Relaxed point defects in CuNi2GaAl2 (P-3m1)

Each is one defect in a periodic cell, named by the atoms that it adds and removes. Nearby atoms may have rearranged, and its site needn't be the most stable one. Unless it was free, the lattice is the bulk crystal's, which may come from another functional.

One Cu vacancy (Al24Cu11Ga12Ni24), relaxed in r2SCAN:
71
Lattice="8.1815 0 -5.0176 -4.0907 7.0854 -5.0176 4.0907 7.0854 5.0176" pbc="T T T"
Ga 4.091 7.085 -7.656
Ni 4.08 4.751 -6.723
Ni 6.117 8.243 -6.723
Ni 2.075 8.261 -6.723
Al 2.032 5.911 -5.859
Al 6.137 5.89 -5.859
Al 4.103 9.456 -5.859
Cu 4.091 7.085 -5.079
Cu 2.045 3.543 -5.018
Cu 6.164 3.509 -5.009
Cu -0.043 7.078 -5.009
Cu 6.151 10.669 -5.009
Al 6.219 1.136 -4.198
Al 0.003 4.707 -4.166
Al 4.103 4.725 -4.181
Al 8.194 4.735 -4.166
Al -2.126 8.217 -4.198
Al 2.04 8.255 -4.181
Al 6.129 8.277 -4.181
Al 4.075 11.814 -4.166
Al 8.179 11.903 -4.198
Ni 4.107 2.348 -3.341
Ni 8.187 2.389 -3.325
Ni -2.024 5.886 -3.325
Ni 2.052 5.898 -3.332
Ni 6.138 5.913 -3.332
Ni -0.02 9.44 -3.341
Ni 4.082 9.444 -3.332
Ni 8.186 9.468 -3.341
Ni 6.11 12.981 -3.325
Ga 4.091 0 -2.509
Ga -2.045 3.543 -2.509
Ga 2.053 3.544 -2.512
Ga 6.139 3.55 -2.505
Ga 0.005 7.079 -2.505
Ga 4.091 7.085 -2.509
Ga 8.177 7.092 -2.512
Ga 2.042 10.621 -2.512
Ga 6.128 10.627 -2.505
Ni 2.072 1.19 -1.692
Ni -0.004 4.703 -1.677
Ni 4.099 4.726 -1.686
Ni 8.201 4.73 -1.677
Ni 2.043 8.257 -1.686
Ni 6.129 8.272 -1.686
Ni 10.206 8.284 -1.692
Ni -0.005 11.782 -1.692
Ni 4.075 11.823 -1.677
Al 4.106 2.357 -0.851
Al -0.012 9.436 -0.851
Al 8.178 9.463 -0.851
Al 0.002 2.268 -0.82
Al 2.053 5.894 -0.837
Al 6.142 5.916 -0.837
Al 10.307 5.953 -0.82
Al 4.078 9.446 -0.837
Al 1.963 13.035 -0.82
Cu 2.03 3.501 -0.008
Cu 6.136 3.543 0
Cu 0 7.085 0
Cu 8.225 7.093 -0.008
Cu 2.017 10.662 -0.008
Cu 4.091 7.085 0.061
Al 4.078 4.715 0.842
Al 2.044 8.281 0.842
Al 6.15 8.26 0.842
Ni 2.064 5.927 1.705
Ni 6.107 5.909 1.705
Ni 4.101 9.419 1.705
Ga 2.045 3.543 2.509
Ga 4.091 7.085 2.639
